Relaxed structures from a DFT study of the etch step (*Si)SiBr3 → *SiBr + SiBr2(g) (SiBr2 leaving; once the site has reacted with 2 HBr) on Si(100)-(2×1), with one Br on each dimer atom

They can include metastable forms and reference structures, such as a clean host or a free molecule. Learned potentials proposed many of the starting structures, and made any amorphous part.

A slab (Br10H18Si56), relaxed in r2SCAN+rVV10 with the first 32 atoms held:
84
Lattice="10.8715 0 0 0 10.8715 0 0 0 25" pbc="T T F"
H 0.806 0.806 6.004
H 6.24 0.804 6
H 1.912 1.912 6.004
H 7.349 1.914 6
H 3.524 3.524 6.004
H 8.958 3.522 6
H 4.63 4.63 6.004
H 10.067 4.632 6
H 0.804 6.24 6
H 6.242 6.242 6.004
H 1.914 7.349 6
H 7.348 7.348 6.004
H 3.522 8.958 6
H 8.959 8.959 6.004
H 4.632 10.067 6
H 10.066 10.066 6.004
Si 0 0 6.927
Si 5.436 0 6.927
Si 2.718 2.718 6.927
Si 8.154 2.718 6.927
Si 0 5.436 6.927
Si 5.436 5.436 6.927
Si 2.718 8.154 6.927
Si 8.154 8.154 6.927
Si 4.077 1.359 8.286
Si 9.513 1.359 8.286
Si 1.359 4.077 8.286
Si 6.795 4.077 8.286
Si 4.077 6.795 8.286
Si 9.513 6.795 8.286
Si 1.359 9.513 8.286
Si 6.795 9.513 8.286
Si 2.715 0.024 9.646
Si 8.137 0.013 9.642
Si 5.439 2.701 9.645
Si 8.202 5.402 9.625
Si 0.023 8.111 9.64
Si 5.42 8.17 9.634
Si 10.864 2.741 9.657
Si 2.683 5.455 9.65
Si 4.06 4.083 10.942
Si 6.845 6.793 10.884
Si 9.527 9.494 10.914
Si 1.376 1.415 11.002
Si 4.05 9.528 11.014
Si 6.795 1.367 11.054
Si 9.538 4.089 11.085
Si 1.323 6.758 11.1
Si 5.49 5.434 12.174
Si 8.189 8.116 12.248
Si 0.005 10.849 12.238
Si 8.172 2.723 12.437
Si 2.731 2.796 12.392
Si 2.686 8.181 12.392
Si 5.416 10.861 12.399
Si 10.844 5.417 12.588
Si 4.143 6.76 13.531
Si 6.804 9.411 13.616
Si 9.519 1.234 13.674
Si 4.035 1.366 13.72
Si 6.757 4.137 13.682
Si 1.268 9.528 13.728
Si 9.411 6.85 13.854
Si 1.324 3.965 13.956
H 3.304 5.657 14.055
Si 2.242 0.422 14.912
Si 5.141 3.017 14.946
Si 5.848 7.673 14.853
Si 8.541 10.343 14.86
Si 0.427 1.997 14.974
Si 7.508 5.965 14.957
Si 10.298 8.723 14.984
H 4.117 4.068 15.172
Si 1.736 5.005 16.065
Br 2.544 7.046 16.303
Br 10.503 5.217 16.677
Br 5.808 2.386 16.947
Br 5.458 8.357 16.928
Br 7.917 10.735 16.942
Br 2.836 10.791 16.993
Br 10.666 1.889 17.106
Br 7.436 5.509 17.148
Br 10.584 8.636 17.191
Br 2.728 3.837 17.65

A slab (Br10H18Si56), relaxed in r2SCAN+rVV10 with the first 32 atoms held:
84
Lattice="10.8715 0 0 0 10.8715 0 0 0 25" pbc="T T F"
H 0.806 0.806 6.004
H 6.24 0.804 6
H 1.912 1.912 6.004
H 7.349 1.914 6
H 3.524 3.524 6.004
H 8.958 3.522 6
H 4.63 4.63 6.004
H 10.067 4.632 6
H 0.804 6.24 6
H 6.242 6.242 6.004
H 1.914 7.349 6
H 7.348 7.348 6.004
H 3.522 8.958 6
H 8.959 8.959 6.004
H 4.632 10.067 6
H 10.066 10.066 6.004
Si 0 0 6.927
Si 5.436 0 6.927
Si 2.718 2.718 6.927
Si 8.154 2.718 6.927
Si 0 5.436 6.927
Si 5.436 5.436 6.927
Si 2.718 8.154 6.927
Si 8.154 8.154 6.927
Si 4.077 1.359 8.286
Si 9.513 1.359 8.286
Si 1.359 4.077 8.286
Si 6.795 4.077 8.286
Si 4.077 6.795 8.286
Si 9.513 6.795 8.286
Si 1.359 9.513 8.286
Si 6.795 9.513 8.286
Si 8.141 0.016 9.642
Si 5.453 2.714 9.645
Si 10.856 2.733 9.634
Si 8.131 5.439 9.646
Si 0.043 8.131 9.64
Si 2.751 10.823 9.625
Si 2.699 5.47 9.65
Si 5.412 8.161 9.657
Si 1.361 1.308 10.884
Si 4.07 4.093 10.942
Si 9.532 9.499 10.914
Si 9.499 4.104 11.015
Si 6.738 6.778 11.002
Si 6.787 1.359 11.054
Si 1.396 6.831 11.1
Si 4.065 9.487 11.085
Si 2.72 2.662 12.174
Si 8.177 8.149 12.238
Si 0.038 10.836 12.249
Si 8.166 2.738 12.398
Si 5.357 5.422 12.391
Si 10.847 5.468 12.393
Si 5.43 10.853 12.438
Si 2.737 8.182 12.588
Si 1.393 4.008 13.533
Si 9.614 1.35 13.616
Si 4.018 1.398 13.683
Si 6.79 4.119 13.718
Si 9.499 6.888 13.728
Si 6.918 9.505 13.674
Si 1.304 9.615 13.855
Si 4.188 6.829 13.955
H 2.502 4.836 14.062
Si 0.48 2.303 14.854
Si 5.139 3.015 14.945
Si 7.733 5.912 14.909
Si 8.681 10.484 14.858
Si 2.191 0.646 14.958
Si 6.155 7.725 14.974
Si 10.303 8.729 14.987
H 4.089 4.041 15.167
Si 3.14 6.42 16.059
Br 1.092 5.624 16.287
Br 2.934 8.525 16.672
Br 8.283 0.241 16.937
Br 10.672 2.694 16.93
Br 5.767 2.356 16.951
Br 8.237 5.318 16.99
Br 2.648 0.718 17.149
Br 6.263 8.352 17.109
Br 10.389 8.451 17.195
Br 4.293 5.424 17.652

A slab (Br8H18Si55), relaxed in r2SCAN+rVV10 with the first 32 atoms held:
81
Lattice="10.8715 0 0 0 10.8715 0 0 0 27.5" pbc="T T F"
H 0.806 0.806 6.004
H 6.24 0.804 6
H 1.912 1.912 6.004
H 7.349 1.914 6
H 3.524 3.524 6.004
H 8.958 3.522 6
H 4.63 4.63 6.004
H 10.067 4.632 6
H 0.804 6.24 6
H 6.242 6.242 6.004
H 1.914 7.349 6
H 7.348 7.348 6.004
H 3.522 8.958 6
H 8.959 8.959 6.004
H 4.632 10.067 6
H 10.066 10.066 6.004
Si 0 0 6.927
Si 5.436 0 6.927
Si 2.718 2.718 6.927
Si 8.154 2.718 6.927
Si 0 5.436 6.927
Si 5.436 5.436 6.927
Si 2.718 8.154 6.927
Si 8.154 8.154 6.927
Si 4.077 1.359 8.286
Si 9.513 1.359 8.286
Si 1.359 4.077 8.286
Si 6.795 4.077 8.286
Si 4.077 6.795 8.286
Si 9.513 6.795 8.286
Si 1.359 9.513 8.286
Si 6.795 9.513 8.286
Si 8.135 0.019 9.645
Si 5.45 2.69 9.646
Si 10.862 2.732 9.647
Si 8.172 5.413 9.619
Si 2.699 5.452 9.64
Si 0.024 8.121 9.641
Si 5.417 8.174 9.636
Si 2.722 0.02 9.665
Si 4.078 4.08 10.931
Si 6.82 6.797 10.903
Si 9.524 9.511 10.918
Si 1.377 1.427 11.013
Si 9.48 4.046 11.033
Si 4.074 9.525 11.044
Si 6.785 1.347 11.079
Si 1.352 6.771 11.073
Si 5.488 5.41 12.203
Si 8.159 8.156 12.246
Si 0.009 10.859 12.254
Si 2.746 2.829 12.387
Si 10.806 5.402 12.418
Si 2.731 8.158 12.42
Si 8.155 2.69 12.472
Si 5.427 10.853 12.471
Si 4.24 6.791 13.584
Si 9.514 1.2 13.733
Si 6.755 4.128 13.717
Si 9.448 6.835 13.706
Si 6.859 9.437 13.737
Si 1.321 9.549 13.71
Si 4.027 1.402 13.751
Si 1.18 3.968 13.81
H 3.521 5.861 14.467
Si 2.216 0.472 14.94
Si 7.661 5.935 14.933
Si 5.952 7.634 14.904
Si 10.416 8.603 14.911
Si 0.406 2.067 14.954
Si 5.149 3.02 15.022
Si 8.666 10.26 14.96
H 4.118 4.014 15.409
Br 1.498 5.284 15.62
Br 6.032 2.271 16.906
Br 2.785 0.05 17.045
Br 8.197 5.463 17.036
Br 5.201 7.996 16.966
Br 0.139 8.173 17.014
Br 10.7 2.475 17.059
Br 8.215 10.47 17.125

A slab (Br8H18Si55), relaxed in r2SCAN+rVV10 with the first 32 atoms held:
81
Lattice="10.8715 0 0 0 10.8715 0 0 0 27.5" pbc="T T F"
H 0.806 0.806 6.004
H 6.24 0.804 6
H 1.912 1.912 6.004
H 7.35 1.914 6
H 3.524 3.524 6.004
H 8.958 3.522 6
H 4.63 4.63 6.004
H 10.067 4.632 6
H 0.804 6.24 6
H 6.242 6.242 6.004
H 7.348 7.348 6.004
H 1.914 7.35 6
H 3.522 8.958 6
H 8.959 8.959 6.004
H 4.632 10.067 6
H 10.066 10.066 6.004
Si 0 0 6.927
Si 5.436 0 6.927
Si 2.718 2.718 6.927
Si 8.154 2.718 6.927
Si 0 5.436 6.927
Si 5.436 5.436 6.927
Si 2.718 8.154 6.927
Si 8.154 8.154 6.927
Si 4.077 1.359 8.286
Si 9.513 1.359 8.286
Si 1.359 4.077 8.286
Si 6.795 4.077 8.286
Si 4.077 6.795 8.286
Si 9.513 6.795 8.286
Si 1.359 9.513 8.286
Si 6.795 9.513 8.286
Si 8.136 0.018 9.645
Si 5.451 2.689 9.647
Si 10.862 2.732 9.647
Si 8.173 5.412 9.62
Si 2.699 5.452 9.64
Si 0.024 8.121 9.642
Si 5.418 8.174 9.636
Si 2.723 0.019 9.667
Si 4.079 4.082 10.931
Si 6.824 6.8 10.903
Si 9.525 9.512 10.921
Si 1.376 1.427 11.014
Si 9.48 4.044 11.035
Si 4.076 9.523 11.047
Si 6.786 1.347 11.081
Si 1.352 6.77 11.074
Si 5.49 5.413 12.202
Si 8.162 8.157 12.253
Si 0.009 10.859 12.26
Si 2.747 2.829 12.386
Si 10.807 5.4 12.419
Si 2.732 8.156 12.425
Si 8.155 2.688 12.477
Si 5.429 10.853 12.474
Si 4.242 6.789 13.59
Si 9.513 1.198 13.743
Si 6.753 4.131 13.718
Si 9.45 6.832 13.711
Si 6.862 9.438 13.746
Si 1.324 9.549 13.714
Si 4.026 1.403 13.751
Si 1.18 3.965 13.81
H 3.534 5.851 14.473
Si 2.219 0.471 14.946
Si 7.661 5.934 14.938
Si 5.953 7.635 14.911
Si 10.423 8.598 14.916
Si 0.408 2.065 14.96
Si 5.156 3.013 15.026
Si 8.672 10.254 14.973
H 4.13 3.996 15.454
Br 1.499 5.282 15.617
Br 6.088 2.224 16.87
Br 8.196 5.461 17.042
Br 5.203 7.998 16.973
Br 0.159 8.166 17.015
Br 2.796 0.059 17.051
Br 10.704 2.472 17.066
Br 8.242 10.441 17.147

A slab (Br8H18Si55), relaxed in r2SCAN+rVV10 with the first 32 atoms held:
81
Lattice="10.8715 0 0 0 10.8715 0 0 0 27.5" pbc="T T F"
H 0.806 0.806 6.004
H 6.24 0.804 6
H 1.912 1.912 6.004
H 7.35 1.914 6
H 3.524 3.524 6.004
H 8.958 3.522 6
H 4.63 4.63 6.004
H 10.067 4.632 6
H 0.804 6.24 6
H 6.242 6.242 6.004
H 7.348 7.348 6.004
H 1.914 7.35 6
H 3.522 8.958 6
H 8.959 8.959 6.004
H 4.632 10.067 6
H 10.066 10.066 6.004
Si 0 0 6.927
Si 5.436 0 6.927
Si 2.718 2.718 6.927
Si 8.154 2.718 6.927
Si 0 5.436 6.927
Si 5.436 5.436 6.927
Si 2.718 8.154 6.927
Si 8.154 8.154 6.927
Si 4.077 1.359 8.286
Si 9.513 1.359 8.286
Si 1.359 4.077 8.286
Si 6.795 4.077 8.286
Si 4.077 6.795 8.286
Si 9.513 6.795 8.286
Si 1.359 9.513 8.286
Si 6.795 9.513 8.286
Si 8.134 0.019 9.644
Si 5.451 2.69 9.648
Si 10.863 2.731 9.647
Si 8.173 5.413 9.619
Si 2.699 5.452 9.64
Si 0.025 8.122 9.641
Si 5.417 8.174 9.637
Si 2.723 0.021 9.665
Si 4.079 4.081 10.932
Si 6.819 6.796 10.904
Si 9.526 9.511 10.917
Si 1.379 1.429 11.013
Si 9.48 4.047 11.034
Si 4.073 9.526 11.044
Si 6.786 1.347 11.079
Si 1.355 6.771 11.074
Si 5.486 5.411 12.207
Si 8.163 8.154 12.244
Si 0.012 10.858 12.254
Si 2.751 2.827 12.39
Si 10.808 5.402 12.417
Si 2.733 8.159 12.421
Si 8.156 2.691 12.473
Si 5.428 10.852 12.471
Si 4.241 6.793 13.59
Si 9.518 1.202 13.73
Si 6.754 4.127 13.722
Si 9.45 6.835 13.707
Si 6.861 9.434 13.731
Si 1.321 9.547 13.71
Si 4.03 1.399 13.754
Si 1.18 3.967 13.81
H 3.514 5.869 14.471
Si 2.219 0.467 14.94
Si 7.664 5.936 14.933
Si 5.955 7.635 14.909
Si 10.415 8.605 14.914
Si 0.411 2.064 14.957
Si 5.142 3.022 15.026
Si 8.666 10.263 14.955
H 4.1 4.016 15.384
Br 1.487 5.292 15.618
Br 5.994 2.313 16.939
Br 2.795 0.043 17.043
Br 8.211 5.464 17.033
Br 5.21 7.995 16.972
Br 0.126 8.183 17.021
Br 10.712 2.465 17.064
Br 8.196 10.493 17.113

A slab (Br8H18Si55), relaxed in r2SCAN+rVV10 with the first 32 atoms held:
81
Lattice="10.8715 0 0 0 10.8715 0 0 0 27.5" pbc="T T F"
H 0.806 0.806 6.004
H 6.24 0.804 6
H 1.912 1.912 6.004
H 7.349 1.914 6
H 3.524 3.524 6.004
H 8.958 3.522 6
H 4.63 4.63 6.004
H 10.067 4.632 6
H 0.804 6.24 6
H 6.242 6.242 6.004
H 1.914 7.349 6
H 7.348 7.348 6.004
H 3.522 8.958 6
H 8.959 8.959 6.004
H 4.632 10.067 6
H 10.066 10.066 6.004
Si 0 0 6.927
Si 5.436 0 6.927
Si 2.718 2.718 6.927
Si 8.154 2.718 6.927
Si 0 5.436 6.927
Si 5.436 5.436 6.927
Si 2.718 8.154 6.927
Si 8.154 8.154 6.927
Si 4.077 1.359 8.286
Si 9.513 1.359 8.286
Si 1.359 4.077 8.286
Si 6.795 4.077 8.286
Si 4.077 6.795 8.286
Si 9.513 6.795 8.286
Si 1.359 9.513 8.286
Si 6.795 9.513 8.286
Si 8.136 0.018 9.646
Si 5.451 2.689 9.644
Si 10.862 2.732 9.646
Si 8.174 5.412 9.619
Si 2.697 5.453 9.639
Si 0.023 8.122 9.64
Si 5.418 8.175 9.635
Si 2.722 0.019 9.667
Si 4.078 4.082 10.927
Si 6.826 6.802 10.9
Si 9.526 9.511 10.92
Si 1.373 1.425 11.012
Si 9.479 4.043 11.034
Si 4.076 9.524 11.046
Si 6.784 1.348 11.079
Si 1.35 6.772 11.072
Si 5.49 5.414 12.193
Si 8.163 8.158 12.251
Si 0.008 10.859 12.26
Si 2.745 2.828 12.379
Si 10.806 5.4 12.417
Si 2.731 8.156 12.42
Si 8.153 2.687 12.475
Si 5.428 10.854 12.473
Si 4.242 6.787 13.58
Si 9.508 1.194 13.741
Si 4.022 1.407 13.746
Si 6.751 4.136 13.711
Si 9.45 6.83 13.71
Si 6.862 9.438 13.743
Si 1.326 9.55 13.712
Si 1.178 3.961 13.802
H 3.537 5.841 14.459
Si 2.214 0.479 14.945
Si 7.655 5.939 14.936
Si 5.945 7.639 14.904
Si 10.43 8.593 14.912
Si 0.398 2.068 14.955
Si 5.165 3.006 15.019
Si 8.676 10.243 14.975
H 4.154 3.979 15.499
Br 1.514 5.268 15.613
Br 6.156 2.156 16.803
Br 8.172 5.474 17.045
Br 5.182 8.022 16.958
Br 0.183 8.147 17.003
Br 2.787 0.087 17.055
Br 10.679 2.476 17.057
Br 8.268 10.397 17.157
